Relaxed structures from a DFT study of an O vacancy near the interface of amorphous Al2O3 on amorphous InGaZn4O7

They can include metastable forms and reference structures, such as a clean host or a free molecule. Learned potentials proposed many of the starting structures, and made any amorphous part.

A periodic cell (Al52Ga11In11O154Zn44, charge +2), relaxed in r2SCAN:
272
Lattice="11 0 0 0 11 0 0 0 25.5228" pbc="T T T"
Zn 0.455 1.252 0.02
Zn 3.562 4.323 0.088
Zn 2.413 6.802 0.132
O 2.117 0.269 0.166
Al 3.518 1.337 0.196
O 5.491 3.827 0.227
O 8.547 7.783 0.197
Al 10.647 4.59 0.304
Zn 10.524 7.905 0.447
Zn 5.054 8.634 0.387
Ga 6.593 0.507 0.476
O 6.973 9.747 0.604
In 7.546 5.863 0.663
O 3.165 8.772 0.785
Zn 8.515 2.358 1.341
O 3.008 5.598 1.45
O 5.975 7.21 1.458
O 10.337 1.485 1.748
O 3.713 1.949 1.889
O 6.783 1.389 2.09
O 7.742 3.972 2.134
O 10.812 4.501 2.096
O 0.764 7.611 2.144
In 7.71 8.469 2.132
In 5.668 3.215 2.354
Zn 4.46 6.498 2.427
Zn 1.329 5.736 2.502
O 8.608 6.605 2.572
Zn 2.32 8.782 2.579
Zn 10.687 10.856 2.723
Zn 10.825 2.798 3.028
O 9.515 9.357 2.999
Ga 3.048 0.813 3.174
O 1.642 10.591 3.21
O 4.864 4.878 3.441
Zn 10.434 7.661 3.59
O 3.776 7.898 3.649
In 8.839 4.884 3.708
O 6.945 9.56 3.72
Zn 6.409 0.572 3.795
O 4.49 10.901 3.799
O 1.964 5.402 4.377
O 5.539 2.463 4.471
Zn 5.177 9.028 4.488
Ga 8.64 10.004 4.629
O 10.281 0.243 4.736
O 10.291 3.403 4.742
O 2.607 1.866 4.767
In 3.452 3.877 4.82
O 0.895 8.248 4.929
Zn 5.735 5.843 4.955
O 9.87 6.306 5.034
Zn 2.624 7.26 5.1
Zn 0.914 10.203 5.12
O 7.65 0.405 5.41
O 7.538 5.051 5.372
Zn 4.476 0.845 5.553
O 6.429 7.485 5.639
In 0.387 5.008 5.752
O 9.049 8.717 5.868
Zn 9.358 1.503 5.962
Ga 8.202 6.944 6.021
Zn 1.232 1.941 6.155
O 4.705 4.699 6.195
In 6.503 3.302 6.26
O 4.809 9.883 6.25
O 1.852 3.745 6.643
O 3.376 7.601 6.832
In 10.845 8.139 6.797
Zn 6.557 10.813 6.951
O 5.418 1.509 7.097
O 1.147 9.88 7.108
O 8.261 2.486 7.18
Zn 5.492 8.16 7.301
O 10.884 1.574 7.397
O 0.607 6.305 7.447
Zn 3.137 9.489 7.415
O 8.838 7.006 7.802
Zn 4.706 5.081 8.108
Zn 2.448 6.711 8.248
O 6.29 4.029 8.281
O 6.735 9.52 8.344
Zn 9.792 2.938 8.497
Ga 1.992 3.733 8.521
Zn 0.366 0.05 8.561
Zn 4.272 1.217 8.643
O 5.621 6.733 8.599
Zn 7.062 2.372 8.857
Zn 7.32 5.655 8.94
O 2.647 2.123 9.011
Zn 10.244 5.787 8.96
O 3.929 10.32 8.962
O 3.097 5.07 9.174
O 0.383 4.016 9.335
O 8.816 4.511 9.337
In 8.375 8.61 9.317
O 9.712 10.224 9.455
O 2.3 7.846 9.737
O 5.786 1.354 9.976
O 8.683 2.069 10.023
Zn 5.742 10.225 10.082
O 10.453 7.208 10.252
O 1.251 10.994 10.264
O 7.571 7.075 10.465
Zn 5.575 7.275 10.454
Ga 8.73 0.366 10.672
In 2.912 9.616 10.725
Ga 1.118 7.291 11.02
In 2.23 1.715 11.069
Ga 8.487 3.69 11.106
O 7.452 10.125 11.075
O 6.661 3.905 11.322
Zn 0.457 4.412 11.329
Zn 3.499 5.09 11.277
O 4.83 8.854 11.273
Ga 5.492 2.458 11.424
Zn 10.882 10.006 11.393
O 3.806 3.193 11.624
O 3.574 0.311 11.823
O 9.666 4.948 11.828
Zn 9.027 6.942 11.778
O 1.734 5.792 11.99
O 4.972 6.135 11.968
O 1.271 8.82 12.036
O 9.815 0.422 12.13
O 0.747 2.688 12.138
O 9.481 8.671 12.611
Zn 6.516 5.296 12.77
O 8.481 2.633 12.852
Zn 4.774 7.83 13.022
Zn 7.828 9.615 12.975
O 5.718 1.567 13.121
Ga 10.212 1.984 13.113
Al 4.179 0.528 13.44
O 8.051 6.223 13.598
Zn 0.069 8.581 13.682
Zn 9.711 5.255 13.793
O 3.035 7.529 13.879
Zn 4.307 3.296 14.003
Al 2.016 6.083 14.048
Ga 7.146 2.426 14.109
O 6.399 8.32 14.083
Zn 1.58 2.678 14.177
O 2.711 4.436 14.216
O 0.232 6.659 14.206
O 3.225 1.677 14.258
O 6.192 4.064 14.311
O 4.263 9.966 14.334
O 0.248 1.192 14.352
O 10.522 3.678 14.396
O 7.258 10.628 14.563
O 1.268 9.606 14.842
Al 7.609 7.298 14.965
Al 2.89 8.911 14.956
Al 5.835 9.748 15.232
Al 0.381 10.981 15.541
O 7.812 1.887 15.753
O 9.091 7.802 15.83
O 9.724 10.411 15.948
Al 8.145 0.181 15.964
Al 5.891 4.768 16.046
O 4.345 5.697 16.005
O 1.813 6.019 15.986
Al 0.16 6.717 16.046
O 4.582 3.249 16.13
Al 10.743 3.76 16.119
Al 2.966 4.434 16.139
O 6.835 6.365 16.221
O 1.487 3.254 16.251
O 5.344 0.163 16.525
O 10.091 5.403 16.574
O 3.203 8.405 16.605
O 6.395 8.899 16.693
O 0.905 0.533 17.045
O 7.382 4.139 16.979
Al 9.737 8.962 16.973
Al 4.826 1.783 17.08
O 0.335 8.189 17.075
O 9.842 2.844 17.254
Al 3.502 6.494 17.407
Al 1.603 1.996 17.523
Al 7.943 2.515 17.532
Al 8.526 5.366 17.529
O 7.732 0.034 17.715
Al 6.411 7.455 17.795
Al 1.923 8.645 17.83
O 3.275 1.538 17.926
O 3.059 4.723 17.928
Al 6.072 10.247 17.961
O 6.139 2.327 18.202
O 5.013 6.554 18.442
O 7.77 6.598 18.569
O 2.412 7.192 18.638
O 9.453 9.425 18.672
O 2.189 10.033 18.843
O 1.077 2.93 18.926
O 8.758 1.905 19.118
Al 10.177 3.068 19.109
O 9.157 4.574 19.093
O 5.96 8.825 19.077
Al 8.913 0.14 19.245
Al 3.295 0.348 19.241
O 5.054 0.126 19.308
Al 2.476 4.17 19.467
Al 5.712 3.099 19.712
O 3.909 3.107 20.122
O 6.426 4.691 20.062
O 1.119 5.279 20.081
Al 8.159 5.615 20.146
Al 5.165 5.935 20.09
Al 9.97 8.492 20.067
O 0.697 8.398 20.163
O 10.642 0.245 20.273
Al 1.994 6.951 20.338
Al 1.151 10.136 20.415
O 9.313 6.979 20.485
Al 5.008 8.653 20.572
O 7.713 10.81 20.564
O 3.549 5.582 20.671
Al 6.055 0.34 20.826
O 2.41 0.43 20.789
O 10.518 3.023 20.962
O 3.272 8.347 20.992
O 5.884 2.063 21.147
O 5.808 7.167 21.217
Al 0.54 4.366 21.441
Al 10.709 1.418 21.678
O 9.467 9.183 21.65
O 5.257 10 21.672
Al 4.251 2.626 21.854
O 8.305 5.554 22.037
O 2.137 3.764 22.107
O 1.791 6.627 22.159
Al 8.967 7.303 22.195
Al 8.353 10.487 22.231
O 0.922 10.055 22.359
O 9.19 1.132 22.526
Al 3.253 5.337 22.528
Al 2.325 0.308 22.573
Al 2.919 8.091 22.746
O 3.93 1.151 22.781
O 4.671 4.07 22.861
O 1.025 1.577 23.001
O 10.736 4.838 22.976
O 7.585 7.926 23.048
O 6.785 0.324 23.054
Al 5.92 7.229 23.106
O 4.152 6.851 23.209
Al 8.905 4.587 23.337
O 10.369 7.507 23.297
O 7.505 3.387 23.419
Al 10.57 9.319 23.366
Al 5.016 10.599 23.401
Al 7.852 1.669 23.536
O 3.207 9.871 23.529
Al 0.735 6.375 23.64
Al 1.623 3.244 23.805
O 8.925 9.959 23.9
Al 5.997 4.206 24.041
O 5.713 8.895 24.118
O 2.28 5.1 24.15
O 1.861 7.895 24.214
O 6.457 5.88 24.265
Al 7.669 8.905 24.569
O 2.956 2.689 24.834
Al 2.077 9.559 25.045
O 0.328 3.142 25.094
O 9.02 4.737 25.134
O 0.247 9.586 25.095
O 4.949 0.436 25.171
O 7.982 1.47 25.265
O 0.333 6.153 25.431

A periodic cell (Al52Ga11In11O154Zn44, charge +1, net moment 1 μB), relaxed in r2SCAN:
272
Lattice="11 0 0 0 11 0 0 0 25.5228" pbc="T T T"
O 2.171 0.317 0.027
Al 3.586 1.376 0.026
Zn 3.558 4.411 0.03
Zn 0.494 1.274 0.065
O 5.494 3.851 0.183
O 8.558 7.768 0.171
Al 10.664 4.586 0.309
Zn 2.251 6.939 0.347
Zn 10.513 7.916 0.429
Zn 5.066 8.618 0.378
Ga 6.631 0.497 0.482
O 6.996 9.735 0.58
In 7.563 5.845 0.654
O 3.189 8.845 0.816
Zn 8.554 2.335 1.342
O 3.006 5.605 1.446
O 6.007 7.208 1.437
O 10.361 1.466 1.744
O 3.842 1.904 1.738
O 6.835 1.377 2.086
O 7.776 3.986 2.082
O 10.843 4.479 2.097
O 0.851 7.569 2.094
In 7.751 8.47 2.117
In 5.713 3.219 2.299
Zn 4.476 6.508 2.404
Zn 1.362 5.667 2.575
O 8.67 6.609 2.556
Zn 2.326 8.791 2.664
Zn 10.755 10.855 2.783
Ga 3.213 0.654 2.881
O 9.57 9.344 2.95
Zn 10.877 2.764 3.035
O 1.71 10.665 3.039
O 4.905 4.879 3.364
Zn 10.491 7.663 3.554
O 3.816 7.894 3.648
In 8.876 4.879 3.686
O 6.999 9.584 3.679
O 4.546 10.902 3.79
Zn 6.441 0.627 3.856
O 5.598 2.474 4.394
O 1.975 5.429 4.433
Zn 5.296 8.95 4.481
Ga 8.693 9.999 4.608
O 10.194 3.368 4.693
In 3.458 3.791 4.708
O 10.318 0.18 4.761
O 0.954 8.358 4.843
Zn 5.72 5.79 4.899
O 9.975 6.28 5.033
Zn 2.631 7.271 5.101
O 7.559 5.06 5.335
Zn 1.003 10.301 5.324
O 7.723 0.406 5.404
Zn 4.354 0.621 5.642
O 6.367 7.429 5.604
In 0.401 4.827 5.747
O 8.985 8.625 5.788
Zn 9.45 1.519 5.976
Ga 8.136 6.893 5.972
O 2.493 0.326 6.08
O 4.673 4.654 6.127
In 6.491 3.258 6.22
O 5.01 9.796 6.229
In 10.794 7.942 6.638
O 1.832 3.573 6.654
O 3.306 7.718 6.836
Zn 6.638 10.804 6.936
O 5.437 1.477 7.041
Zn 1.573 1.633 7.077
O 8.248 2.49 7.156
Zn 5.413 8.186 7.298
Zn 2.979 9.643 7.317
O 0.614 6.162 7.434
O 0.844 9.569 7.361
O 10.742 1.474 7.595
O 8.79 6.924 7.761
Zn 4.707 5.115 8.014
O 6.276 4.037 8.241
Zn 2.396 6.807 8.235
O 6.764 9.568 8.409
Ga 1.999 3.848 8.523
Zn 4.284 1.21 8.587
Zn 9.761 2.877 8.563
O 5.621 6.753 8.558
Zn 0.106 10.828 8.637
Zn 7.048 2.363 8.816
O 2.595 2.127 8.878
Zn 7.318 5.625 8.902
O 3.883 10.323 8.915
Zn 10.263 5.734 8.958
O 3.132 5.135 9.137
In 8.37 8.519 9.23
O 0.416 4.007 9.409
O 8.817 4.477 9.35
O 9.565 10.156 9.67
O 2.347 7.758 9.842
O 5.736 1.39 9.94
O 8.605 2.049 10.077
Zn 5.71 10.23 10.075
O 10.434 7.171 10.245
O 1.192 10.982 10.255
Zn 5.535 7.275 10.417
O 7.54 7.06 10.451
In 2.866 9.62 10.678
Ga 8.598 0.374 10.812
In 2.168 1.709 10.985
Ga 8.447 3.687 11.119
Ga 1.079 7.282 11.055
Zn 3.473 5.116 11.242
O 4.778 8.847 11.245
O 6.621 3.917 11.335
O 7.248 10.281 11.281
Ga 5.431 2.485 11.385
Zn 0.428 4.407 11.38
Zn 10.818 10.009 11.43
O 3.725 3.193 11.491
O 3.515 0.323 11.798
O 9.629 4.95 11.844
Zn 8.995 6.945 11.764
O 1.708 5.786 12.036
O 4.944 6.144 11.956
O 1.213 8.825 12.046
O 9.785 0.43 12.197
O 0.735 2.669 12.153
O 9.419 8.654 12.645
Zn 6.48 5.31 12.771
O 8.461 2.649 12.873
Zn 4.74 7.852 12.988
Zn 7.756 9.581 13.019
O 5.658 1.621 13.109
Ga 10.193 1.998 13.138
Al 4.139 0.536 13.406
O 8.011 6.233 13.61
Zn 0.025 8.588 13.695
Zn 9.675 5.282 13.802
O 3.014 7.536 13.873
Al 2.006 6.079 14.024
Ga 7.117 2.428 14.105
Zn 1.582 2.69 14.148
Zn 4.315 3.275 14.054
O 6.351 8.323 14.099
O 2.724 4.435 14.218
O 0.22 6.67 14.221
O 3.209 1.672 14.27
O 6.184 4.075 14.325
O 4.235 9.985 14.321
O 0.223 1.243 14.407
O 10.521 3.716 14.388
O 7.214 10.64 14.59
O 1.244 9.624 14.839
Al 2.865 8.924 14.938
Al 7.578 7.313 14.97
Al 5.792 9.762 15.245
Al 0.371 -0.001 15.554
O 7.797 1.894 15.754
O 9.054 7.823 15.837
O 9.714 10.423 15.949
Al 8.131 0.186 15.965
O 4.346 5.701 16.005
O 1.819 6.015 15.983
O 4.581 3.252 16.145
Al 10.747 3.768 16.109
Al 2.958 4.443 16.139
Al 5.891 4.777 16.052
Al 0.177 6.714 16.051
O 6.833 6.37 16.236
O 1.487 3.26 16.252
O 5.32 0.164 16.542
O 10.092 5.414 16.577
O 3.192 8.421 16.587
O 6.366 8.902 16.695
O 7.382 4.149 16.98
Al 9.731 8.969 16.966
O 0.9 0.533 17.064
Al 4.824 1.787 17.092
O 0.33 8.194 17.069
O 9.842 2.853 17.243
Al 3.505 6.5 17.402
Al 1.603 2.002 17.526
Al 7.946 2.527 17.524
Al 8.524 5.381 17.523
O 7.728 0.028 17.715
Al 6.413 7.464 17.798
Al 1.923 8.66 17.821
O 3.274 1.544 17.934
O 3.061 4.732 17.927
Al 6.07 10.25 17.965
O 6.148 2.331 18.202
O 5.016 6.561 18.437
O 7.772 6.609 18.575
O 2.417 7.206 18.626
O 9.464 9.432 18.666
O 2.207 10.04 18.841
O 1.079 2.943 18.925
O 8.765 1.907 19.105
Al 10.179 3.077 19.097
O 9.159 4.581 19.083
O 5.973 8.829 19.078
Al 8.923 0.143 19.233
Al 3.311 0.353 19.244
O 5.069 0.134 19.314
Al 2.49 4.185 19.475
Al 5.724 3.097 19.715
O 3.923 3.107 20.11
O 6.438 4.69 20.057
O 1.123 5.302 20.069
Al 8.172 5.624 20.144
Al 5.177 5.932 20.08
Al 9.988 8.499 20.058
O 0.714 8.412 20.152
O 10.661 0.254 20.264
Al 2.008 6.969 20.331
Al 1.169 10.146 20.414
O 9.338 6.983 20.474
O 3.556 5.583 20.646
Al 5.022 8.647 20.566
O 7.735 10.806 20.554
Al 6.08 0.34 20.837
O 2.432 0.433 20.792
O 10.511 3.037 20.946
O 3.292 8.344 20.985
O 5.888 2.062 21.149
O 5.834 7.162 21.197
Al 0.546 4.373 21.418
O 9.499 9.185 21.643
Al 10.722 1.433 21.662
O 5.275 9.993 21.661
Al 4.245 2.63 21.847
O 8.339 5.555 22.028
O 2.155 3.767 22.056
O 1.812 6.651 22.146
Al 9.008 7.301 22.19
Al 8.383 10.483 22.222
O 0.942 10.062 22.36
O 9.209 1.131 22.513
Al 3.264 5.341 22.508
Al 2.333 0.315 22.578
O 3.937 1.156 22.794
O 4.688 4.08 22.83
Al 2.952 8.077 22.752
O 6.814 0.314 23.015
O 1.037 1.601 22.961
O 10.764 4.821 22.967
O 7.612 7.934 23.018
Al 5.951 7.219 23.086
O 4.186 6.833 23.176
Al 8.931 4.58 23.328
O 10.414 7.503 23.288
O 7.524 3.385 23.393
Al 10.6 9.318 23.367
Al 5.049 10.571 23.387
Al 7.868 1.666 23.521
O 3.24 9.853 23.505
Al 0.795 6.368 23.653
Al 1.613 3.275 23.769
O 8.952 9.953 23.894
Al 6.016 4.213 24.011
O 2.255 5.104 24.1
O 5.733 8.875 24.104
O 6.498 5.879 24.233
O 1.918 7.878 24.242
Al 7.686 8.897 24.552
O 2.984 2.759 24.766
Al 2.115 9.571 25.029
O 5.014 0.428 25.109
O 0.351 3.145 25.091
O 9.044 4.729 25.119
O 0.284 9.575 25.092
O 8 1.471 25.246
O 0.324 6.155 25.424

A periodic cell (Al52Ga11In11O154Zn44, charge -1, net moment 1 μB), relaxed in r2SCAN:
272
Lattice="11 0 0 0 11 0 0 0 25.5228" pbc="T T T"
Al 3.602 1.361 0.093
Zn 3.568 4.399 0.056
Zn 0.531 1.312 0.153
O 5.522 3.892 0.152
O 8.572 7.762 0.155
Al 10.687 4.591 0.315
Zn 2.226 7.023 0.431
Zn 5.089 8.632 0.387
Ga 6.636 0.495 0.477
Zn 10.521 7.921 0.457
O 7.008 9.728 0.562
In 7.571 5.826 0.659
O 3.209 8.886 0.792
Zn 8.578 2.302 1.369
O 3.005 5.623 1.428
O 6.014 7.208 1.432
O 3.924 1.935 1.736
O 10.377 1.486 1.76
O 7.791 4.006 2.023
O 6.879 1.354 2.066
O 10.886 4.487 2.095
O 0.921 7.644 2.077
In 7.763 8.466 2.119
In 5.746 3.213 2.28
Zn 4.476 6.509 2.415
O 8.706 6.609 2.542
Zn 1.382 5.699 2.599
Zn 2.417 9.012 2.659
Zn 10.787 10.889 2.836
O 9.58 9.358 2.956
Zn 0.026 2.775 3.064
O 1.753 10.827 3.117
Ga 3.127 1.16 3.252
O 4.859 4.85 3.329
Zn 10.521 7.666 3.515
O 3.812 7.941 3.617
In 8.885 4.849 3.668
O 6.988 9.598 3.662
O 4.482 0.049 3.848
Zn 6.421 0.648 3.869
O 5.879 2.525 4.33
O 1.973 5.429 4.45
Zn 5.3 8.958 4.458
In 3.371 3.66 4.611
Ga 8.692 9.989 4.62
O 10.184 3.35 4.69
O 10.319 0.15 4.808
O 0.964 8.381 4.829
Zn 5.679 5.706 4.877
O 9.983 6.305 5.018
Zn 2.634 7.269 5.061
O 7.561 5.06 5.318
Zn 1.056 10.318 5.257
O 7.736 0.379 5.435
O 6.31 7.373 5.564
Zn 4.334 0.514 5.727
In 0.384 4.812 5.748
O 8.925 8.616 5.83
Ga 8.096 6.868 5.937
Zn 9.439 1.521 5.967
O 4.603 4.543 6.067
O 2.476 0.246 6.216
In 6.506 3.235 6.189
O 5.065 9.741 6.234
In 10.784 7.928 6.576
O 1.78 3.543 6.697
O 3.269 7.701 6.833
Zn 6.663 10.762 6.942
O 5.436 1.449 7.048
Zn 1.533 1.619 7.088
O 8.244 2.481 7.177
Zn 5.345 8.117 7.252
O 0.582 6.157 7.448
O 0.802 9.489 7.447
Zn 2.865 9.583 7.407
O 10.715 1.443 7.632
O 8.701 6.847 7.752
Zn 4.664 5.073 7.933
O 6.249 4.022 8.216
Zn 2.355 6.779 8.232
Ga 1.969 3.831 8.534
O 5.568 6.717 8.54
O 6.763 9.584 8.463
Zn 4.258 1.185 8.569
Zn 9.733 2.868 8.559
Zn 0.056 10.796 8.647
Zn 7.013 2.333 8.788
Zn 7.29 5.609 8.847
O 2.59 2.121 8.922
Zn 10.238 5.717 8.929
O 3.865 10.301 8.936
O 3.125 5.109 9.14
In 8.371 8.475 9.153
O 0.396 3.993 9.441
O 8.792 4.471 9.365
O 9.521 10.123 9.719
O 5.7 1.392 9.939
O 2.365 7.722 9.861
O 8.576 2.038 10.088
Zn 5.707 10.218 10.083
O 10.422 7.142 10.247
O 1.173 10.96 10.268
O 7.514 7.071 10.442
Zn 5.511 7.266 10.388
In 2.851 9.605 10.69
Ga 8.564 0.368 10.831
In 2.15 1.696 10.988
Ga 1.069 7.259 11.046
Ga 8.431 3.683 11.105
Zn 3.468 5.109 11.203
O 4.766 8.833 11.253
Ga 5.421 2.472 11.386
O 6.61 3.901 11.356
Zn 0.409 4.402 11.385
Zn 10.79 9.981 11.412
O 7.165 10.386 11.378
O 3.722 3.191 11.57
Zn 8.974 6.942 11.734
O 3.483 0.31 11.828
O 9.609 4.944 11.854
O 4.931 6.134 11.952
O 1.188 8.8 12.048
O 1.701 5.774 12.052
O 9.776 0.411 12.207
O 0.727 2.662 12.172
O 9.392 8.634 12.664
Zn 6.474 5.311 12.76
O 8.459 2.647 12.889
Zn 4.736 7.839 12.978
Zn 7.74 9.577 13.023
O 5.637 1.624 13.133
Ga 10.183 1.979 13.13
Al 4.121 0.54 13.424
O 7.996 6.229 13.62
Zn 0.012 8.582 13.69
Zn 9.663 5.285 13.799
O 3.01 7.535 13.878
Zn 4.296 3.28 13.997
Al 2.002 6.076 14.008
Ga 7.107 2.429 14.106
Zn 1.57 2.694 14.143
O 6.332 8.32 14.11
O 2.717 4.437 14.228
O 0.223 6.672 14.237
O 3.193 1.67 14.301
O 6.178 4.077 14.323
O 4.225 9.99 14.338
O 0.198 1.258 14.431
O 10.532 3.739 14.396
O 7.209 10.633 14.608
O 1.238 9.628 14.834
Al 2.858 8.924 14.937
Al 7.568 7.315 14.969
Al 5.785 9.761 15.252
Al 0.37 0.001 15.556
O 7.796 1.893 15.757
O 9.034 7.829 15.846
Al 8.13 0.186 15.969
Al 5.89 4.775 16.04
O 4.348 5.701 16.001
O 1.833 6.017 15.997
O 9.715 10.424 15.955
O 4.582 3.253 16.136
Al 10.755 3.776 16.112
Al 2.97 4.432 16.134
Al 0.197 6.71 16.06
O 6.827 6.372 16.238
O 1.49 3.259 16.259
O 5.318 0.165 16.552
O 10.102 5.423 16.592
O 3.184 8.423 16.587
O 6.357 8.905 16.701
O 7.39 4.154 16.969
Al 9.729 8.967 16.965
O 0.906 0.531 17.066
Al 4.826 1.792 17.085
O 0.331 8.196 17.069
O 9.847 2.859 17.242
Al 3.495 6.494 17.392
Al 1.61 2.001 17.528
Al 7.953 2.534 17.517
Al 8.524 5.39 17.52
O 7.732 0.024 17.718
Al 6.408 7.466 17.795
Al 1.924 8.661 17.829
O 3.281 1.542 17.933
O 3.067 4.725 17.925
Al 6.073 10.257 17.977
O 6.155 2.336 18.187
O 5.011 6.564 18.43
O 7.771 6.614 18.571
O 2.414 7.2 18.622
O 9.473 9.437 18.662
O 2.224 10.042 18.839
O 1.085 2.943 18.924
O 8.769 1.912 19.098
Al 10.185 3.083 19.098
O 9.158 4.585 19.077
O 5.974 8.829 19.076
Al 8.931 0.148 19.234
O 5.086 0.143 19.331
Al 3.328 0.356 19.251
Al 2.504 4.188 19.482
Al 5.737 3.096 19.704
O 6.446 4.692 20.039
O 3.939 3.104 20.094
O 1.128 5.301 20.066
Al 8.179 5.632 20.142
Al 5.184 5.931 20.07
O 0.728 8.419 20.137
Al 10.002 8.507 20.052
O 10.671 0.263 20.249
Al 2.021 6.966 20.332
Al 1.178 10.153 20.417
O 9.35 6.991 20.457
O 7.746 10.802 20.546
O 3.562 5.579 20.63
Al 5.033 8.644 20.566
O 2.437 0.435 20.786
Al 6.099 0.346 20.877
O 10.519 3.041 20.938
O 3.304 8.337 20.974
O 5.912 2.078 21.137
O 5.851 7.157 21.179
Al 0.563 4.371 21.423
O 9.517 9.191 21.629
Al 10.739 1.438 21.659
O 5.287 9.98 21.661
Al 4.261 2.636 21.837
O 2.18 3.762 22.034
O 8.358 5.561 22.011
O 1.83 6.65 22.141
Al 9.03 7.305 22.181
Al 8.399 10.481 22.216
O 0.944 10.077 22.351
O 9.222 1.131 22.498
Al 3.28 5.337 22.508
Al 2.346 0.327 22.581
O 3.963 1.149 22.749
O 4.712 4.09 22.801
Al 2.973 8.071 22.753
O 1.06 1.62 22.928
O 6.821 0.328 22.969
O 10.776 4.833 22.952
O 7.629 7.953 22.989
Al 5.972 7.225 23.076
O 4.21 6.829 23.15
Al 8.948 4.593 23.325
O 10.44 7.503 23.264
O 7.544 3.393 23.367
Al 10.615 9.316 23.372
Al 5.051 10.568 23.388
Al 7.881 1.674 23.511
O 3.25 9.85 23.478
Al 0.826 6.369 23.668
Al 1.657 3.265 23.774
O 8.961 9.954 23.882
Al 6.035 4.228 23.993
O 2.272 5.085 24.081
O 5.745 8.87 24.09
O 6.538 5.89 24.194
O 1.951 7.868 24.24
Al 7.702 8.891 24.549
O 3.034 2.738 24.758
Al 2.124 9.581 25.011
O 5.021 0.42 25.087
O 0.39 3.159 25.085
O 9.075 4.743 25.1
O 0.298 9.55 25.076
O 8.002 1.472 25.227
O 0.339 6.166 25.424
O 2.167 0.332 25.478
